Relaxed structures: P4/nmm LaOCl(001) on P63/mmc MoSe2(0001)

3 cells of LaOCl(001) on 5 of MoSe2(0001), with [110] along [1-100]; the film is strained by −1.1% and −4.8% in the plane and +3.7% along its normal. The learned potential PET-MAD placed the film on the substrate, for up to three pairs of terminations. DFT then relaxed up to 6 Å on each side of the interface, with the rest of the substrate held and the rest of the film rigid, and the same atoms of each slab alone.

The interface (18 Cl, 18 La, 20 Mo, 18 O and 40 Se atoms), relaxed in r2SCAN+rVV10:
114
Lattice="0 5.733 0 -8.2749 -2.8665 0 0 0 60.48" pbc="T T F"
Se -6.615 -1.911 7.322
Se -8.27 0.955 7.322
Se -4.96 0.955 7.322
Se -1.65 0.955 7.322
Se -3.305 3.822 7.322
Mo -8.272 -0.956 8.977
Mo -4.962 -0.956 8.977
Mo -6.617 1.91 8.977
Mo -3.307 1.91 8.977
Mo -1.652 4.777 8.977
Se -6.617 -1.912 10.626
Se -8.273 0.954 10.626
Se -4.963 0.954 10.626
Se -1.653 0.954 10.626
Se -3.308 3.821 10.626
Se -4.965 -0.956 13.91
Se -6.62 1.911 13.91
Se -3.31 1.911 13.91
Se 0 1.911 13.91
Se -1.655 4.777 13.91
Mo -6.62 -1.911 15.57
Mo -4.965 0.956 15.57
Mo -1.655 0.956 15.57
Mo -3.31 3.822 15.57
Mo 0 3.822 15.57
Se -4.965 -0.956 17.229
Se -6.62 1.911 17.229
Se -3.31 1.911 17.229
Se 0 1.911 17.229
Se -1.655 4.777 17.229
Se -6.62 -1.911 20.473
Se -4.965 0.956 20.473
Se -1.655 0.956 20.473
Se -3.31 3.822 20.473
Se 0 3.822 20.473
Mo -4.965 -0.956 22.133
Mo -6.62 1.911 22.133
Mo -3.31 1.911 22.133
Mo 0 1.911 22.133
Mo -1.655 4.777 22.133
Se -6.62 -1.911 23.792
Se -4.965 0.956 23.792
Se -1.655 0.956 23.792
Se -3.31 3.822 23.792
Se 0 3.822 23.792
Se -4.978 -0.951 26.991
Se -6.629 1.913 26.995
Se -3.322 1.92 26.987
Se -0.005 1.917 26.99
Se -1.662 4.787 26.987
Mo -4.973 0.959 28.649
Mo -1.665 0.968 28.64
Mo -3.319 3.833 28.641
Mo -0.011 3.826 28.648
Mo -6.63 -1.911 28.651
Se -4.975 -0.956 30.302
Se -6.629 1.903 30.302
Se -3.316 1.929 30.296
Se -0.011 1.912 30.303
Se -1.668 4.797 30.295
Cl -6.715 -2.31 33.535
Cl -3.958 0.513 33.536
Cl -1.199 3.374 33.535
La -6.716 0.53 34.943
La -1.201 0.531 34.952
La -3.957 3.398 34.951
O -8.095 -0.903 36.215
O -5.337 -0.903 36.216
O -8.095 1.964 36.211
O -5.337 1.964 36.21
O -2.579 1.962 36.218
O -2.579 4.828 36.217
La -3.96 0.53 37.478
La -6.716 3.397 37.476
La -1.198 3.396 37.478
Cl -6.717 0.529 38.852
Cl -1.2 0.529 38.852
Cl -3.958 3.396 38.852
Cl -3.959 0.532 40.716
Cl -6.717 3.398 40.716
Cl -1.201 3.398 40.716
La -6.719 0.533 42.089
La -1.202 0.533 42.089
La -3.961 3.399 42.089
O -8.098 -0.901 43.355
O -5.34 -0.901 43.358
O -8.098 1.965 43.358
O -5.34 1.966 43.355
O -2.582 1.965 43.358
O -2.582 4.832 43.355
La -3.96 0.533 44.625
La -6.718 3.4 44.625
La -1.202 3.4 44.625
Cl -6.717 0.529 45.999
Cl -1.2 0.529 45.999
Cl -3.958 3.396 45.999
Cl -3.959 0.532 47.862
Cl -6.717 3.398 47.862
Cl -1.201 3.398 47.862
La -6.716 0.535 49.25
La -1.2 0.535 49.25
La -3.958 3.402 49.25
O -8.093 -0.9 50.513
O -5.334 -0.9 50.515
O -8.092 1.966 50.515
O -5.335 1.967 50.513
O -2.576 1.966 50.515
O -2.577 4.833 50.513
La -3.957 0.533 51.781
La -6.715 3.4 51.781
La -1.199 3.4 51.781
Cl -6.713 0.532 53.24
Cl -1.196 0.532 53.24
Cl -3.955 3.399 53.24

The strained slab of P4/nmm LaOCl(001) alone (18 Cl, 18 La and 18 O atoms), relaxed in r2SCAN+rVV10:
54
Lattice="0 5.733 0 -8.2749 -2.8665 0 0 0 33.6" pbc="T T F"
Cl -3.959 0.533 6.939
Cl -6.717 3.399 6.939
Cl -1.201 3.4 6.939
La -6.718 0.536 8.384
La -1.202 0.536 8.384
La -3.96 3.403 8.385
O -8.097 -0.899 9.651
O -5.339 -0.899 9.651
O -8.097 1.967 9.651
O -5.338 1.968 9.651
O -2.58 1.967 9.651
O -2.58 4.834 9.651
La -3.96 0.535 10.918
La -6.719 3.402 10.918
La -1.202 3.401 10.918
Cl -6.718 0.533 12.295
Cl -1.202 0.533 12.295
Cl -3.96 3.399 12.295
Cl -3.961 0.535 14.159
Cl -6.719 3.401 14.159
Cl -1.202 3.401 14.159
La -6.721 0.536 15.532
La -1.204 0.536 15.532
La -3.962 3.402 15.532
O -8.1 -0.898 16.798
O -5.342 -0.898 16.801
O -8.1 1.968 16.801
O -5.342 1.969 16.798
O -2.584 1.968 16.801
O -2.583 4.835 16.798
La -3.962 0.537 18.068
La -6.72 3.403 18.068
La -1.204 3.403 18.068
Cl -6.718 0.533 19.442
Cl -1.202 0.533 19.442
Cl -3.96 3.399 19.442
Cl -3.961 0.535 21.305
Cl -6.719 3.401 21.305
Cl -1.202 3.401 21.305
La -6.718 0.538 22.693
La -1.201 0.538 22.693
La -3.96 3.405 22.693
O -8.095 -0.896 23.956
O -5.336 -0.897 23.958
O -8.094 1.969 23.958
O -5.337 1.97 23.956
O -2.577 1.969 23.958
O -2.578 4.837 23.956
La -3.959 0.537 25.224
La -6.717 3.403 25.224
La -1.2 3.403 25.224
Cl -6.715 0.535 26.683
Cl -1.198 0.535 26.683
Cl -3.956 3.402 26.683
